Relaxed surfaces of NaSrSi4Pd4 (P4mm)

Miller indices refer to the conventional cell with roughly a = 4.2 Å, c = 9.8 Å. A slab's termination, or an adsorbate's site, needn't be the most stable one. Unless it was free, the lattice is the bulk crystal's, which may come from another functional.

A (001) slab with H added as an adsorbate (1 H, 2 Na, 8 Pd, 8 Si and 2 Sr atoms), relaxed in RPBE with the first 13 atoms held:
21
Lattice="6.0846 0 0 0 6.0846 0 0 0 25.4977" pbc="T T F"
Na 0 3.042 6.54
Pd 0 0 7.74
Pd 3.042 3.042 7.74
Si 1.528 1.515 8.871
Si 4.557 1.515 8.871
Si 1.528 4.57 8.871
Si 4.557 4.57 8.871
Pd 3.042 0 10.22
Pd 0 3.042 10.22
Sr 0 0 11.453
Sr 3.042 3.042 11.453
Si 3.042 0 12.816
Si 0 3.042 12.816
Pd 1.515 1.527 14.113
Pd 4.57 1.527 14.113
Pd 1.515 4.558 14.113
Pd 4.57 4.558 14.113
Si 0 0 15.241
Si 3.042 3.042 15.228
Na 3.042 0 16.387
H 0 0 16.781

A (001) slab with H added as an adsorbate (1 H, 2 Na, 8 Pd, 8 Si and 2 Sr atoms), relaxed in RPBE with the first 13 atoms held:
21
Lattice="6.0846 0 0 0 6.0846 0 0 0 25.4977" pbc="T T F"
Na 3.042 0 6.604
Si 0 0 7.78
Si 3.042 3.042 7.78
Pd 1.515 1.527 8.889
Pd 4.569 1.527 8.889
Pd 1.515 4.558 8.889
Pd 4.569 4.558 8.889
Si 3.042 0 10.182
Si 0 3.042 10.182
Sr 0 0 11.544
Sr 3.042 3.042 11.544
Pd 3.042 0 12.778
Pd 0 3.042 12.778
Si 4.592 1.468 14.018
Si 1.523 1.521 14.096
Si 1.591 4.546 14.132
Si 4.552 4.581 14.104
Pd 3.087 2.997 15.244
Pd 0.047 6.041 15.229
H 4.37 1.64 15.675
Na 0.112 3.104 16.443

A (001) slab with H added as an adsorbate (1 H, 2 Na, 8 Pd, 8 Si and 2 Sr atoms), relaxed in RPBE with the first 13 atoms held:
21
Lattice="6.0846 0 0 0 6.0846 0 0 0 25.4977" pbc="T T F"
Na 3.042 0 6.604
Si 0 0 7.78
Si 3.042 3.042 7.78
Pd 1.515 1.527 8.889
Pd 4.569 1.527 8.889
Pd 1.515 4.558 8.889
Pd 4.569 4.558 8.889
Si 3.042 0 10.182
Si 0 3.042 10.182
Sr 0 0 11.544
Sr 3.042 3.042 11.544
Pd 3.042 0 12.778
Pd 0 3.042 12.778
Si 4.555 1.513 13.999
Si 1.526 1.513 14.105
Si 1.548 4.59 14.14
Si 4.556 4.568 14.105
Pd 6.077 0 15.241
Pd 3.042 3.034 15.241
H 4.529 1.487 15.656
Na 0.091 3.134 16.456

A (001) slab (2 Na, 8 Pd, 8 Si and 2 Sr atoms), relaxed in RPBE with the first 13 atoms held:
20
Lattice="6.0846 0 0 0 6.0846 0 0 0 25.4977" pbc="T T F"
Na 0 3.042 6.54
Pd 0 0 7.74
Pd 3.042 3.042 7.74
Si 1.528 1.515 8.871
Si 4.557 1.515 8.871
Si 1.528 4.57 8.871
Si 4.557 4.57 8.871
Pd 3.042 0 10.22
Pd 0 3.042 10.22
Sr 0 0 11.453
Sr 3.042 3.042 11.453
Si 3.042 0 12.816
Si 0 3.042 12.816
Pd 1.515 1.526 14.109
Pd 4.57 1.526 14.109
Pd 1.515 4.558 14.109
Pd 4.57 4.558 14.109
Si 0 0 15.229
Si 3.042 3.042 15.224
Na 3.042 0 16.393

A (001) slab with CO added as an adsorbate (1 C, 2 Na, 1 O, 8 Pd, 8 Si and 2 Sr atoms), relaxed in RPBE with the first 13 atoms held:
22
Lattice="6.0846 0 0 0 6.0846 0 0 0 25.4977" pbc="T T F"
Na 3.042 0 6.604
Si 0 0 7.78
Si 3.042 3.042 7.78
Pd 1.515 1.527 8.889
Pd 4.569 1.527 8.889
Pd 1.515 4.558 8.889
Pd 4.569 4.558 8.889
Si 3.042 0 10.182
Si 0 3.042 10.182
Sr 0 0 11.544
Sr 3.042 3.042 11.544
Pd 3.042 0 12.778
Pd 0 3.042 12.778
Si 1.755 1.784 14.228
Si 4.333 1.783 14.227
Si 1.667 4.42 14.174
Si 4.421 4.421 14.174
Pd 0.002 0.088 14.702
Pd 3.045 3.162 15.9
Na 0.001 3.049 16.592
C 3.049 3.769 17.761
O 3.052 4.185 18.85
